Relaxed crystal structures

Ca4LaSb4 (P6322), relaxed in PBE:
{"group": "P6_322", "cell": {"a": 9.416, "c": 7.314}, "sites": [["Ca", "2c", "1/3", "2/3", 0.25], ["Ca", "6g", 0.7414, 0, 0], ["La", "2d", "1/3", "2/3", 0.75], ["Sb", "2b", 0, 0, 0.25], ["Sb", "6g", 0.4048, 0, 0]]}

Ca4MgSb4 (Cmce), relaxed in r2SCAN+rVV10:
{"group": "Cmce", "cell": {"a": 15.654, "b": 8.144, "c": 8.166}, "sites": [["Mg", "4a", 0, 0, 0], ["Ca", "16g", 0.1438, 0.3312, 0.1652], ["Sb", "8f", 0, 0.1254, 0.3741], ["Sb", "8d", 0.1933, 0, 0]]}

Na2CaSb2 (P42/mnm), relaxed in PBE:
{"group": "P4_2/mnm", "cell": {"a": 8.052, "c": 9.359}, "sites": [["Ca", "4f", 0.3366, 0.3366, 0], ["Na", "4g", 0.16, 0.84, 0], ["Na", "4d", 0, 0.5, 0.25], ["Sb", "8j", 0.1302, 0.1302, 0.2544]]}

SrCa4Sb4 (Cmce), relaxed in r2SCAN+rVV10:
{"group": "Cmce", "cell": {"a": 16.409, "b": 8.304, "c": 8.317}, "sites": [["Sr", "4a", 0, 0, 0], ["Ca", "16g", 0.1473, 0.3315, 0.1641], ["Sb", "8f", 0, 0.1208, 0.3792], ["Sb", "8d", 0.2015, 0, 0]]}

NaCa3LaSb4 (P21), no spin, relaxed in r2SCAN+rVV10:
{"group": "P2_1", "cell": {"a": 8.074, "b": 8.239, "c": 8.745, "beta": 112}, "sites": [["Na", "2a", 0.744, 0, -0.0028], ["La", "2a", 0.1973, 0.1805, 0.3131], ["Ca", "2a", 0.5367, 0.8313, 0.2614], ["Ca", "2a", 0.0382, 0.6579, 0.265], ["Ca", "2a", 0.7005, 0.2977, 0.3157], ["Sb", "2a", 0.8732, 0.3765, 0.0019], ["Sb", "2a", 0.6268, 0.6297, -0.0161], ["Sb", "2a", 0.9393, -0.0481, 0.4267], ["Sb", "2a", 0.4448, 0.525, 0.4175]]}

NaCaLa2Sb3 (Cc), relaxed in r2SCAN+rVV10:
{"group": "Cc", "cell": {"a": 9.679, "b": 13.436, "c": 8.352, "beta": 124.28}, "sites": [["La", "4a", 0, -0.0136, 0.144], ["La", "4a", 0.5638, 0.0828, 0.0018], ["Ca", "4a", 0.823, 0.6809, 0.4795], ["Na", "4a", 0.639, 0.2455, 0.3995], ["Sb", "4a", 0.3058, 0.946, 0.6233], ["Sb", "4a", 0.7449, 0.8854, 0.2549], ["Sb", "4a", 0.9316, 0.1877, 0.347]]}

BaCaCdSb2 (Cmc21), relaxed in PBE:
{"group": "Cmc2_1", "cell": {"a": 4.775, "b": 18.859, "c": 7.495}, "sites": [["Ba", "4a", 0, 0.6975, 0.03], ["Ca", "4a", 0, 0.4791, 0.2243], ["Cd", "4a", 0, 0.0945, 0.3943], ["Sb", "4a", 0, 0.0589, 0.0062], ["Sb", "4a", 0, 0.667, 0.5115]]}

Ca3LuSb3 (R3c), relaxed in r2SCAN+rVV10:
{"group": "R3c", "cell": {"a": 13.295, "c": 7.911}, "sites": [["Lu", "6a", 0, 0, 0.144], ["Ca", "18b", 0.8826, 0.2627, 0.6175], ["Sb", "18b", 0.8398, 0.0393, 0.4156]]}
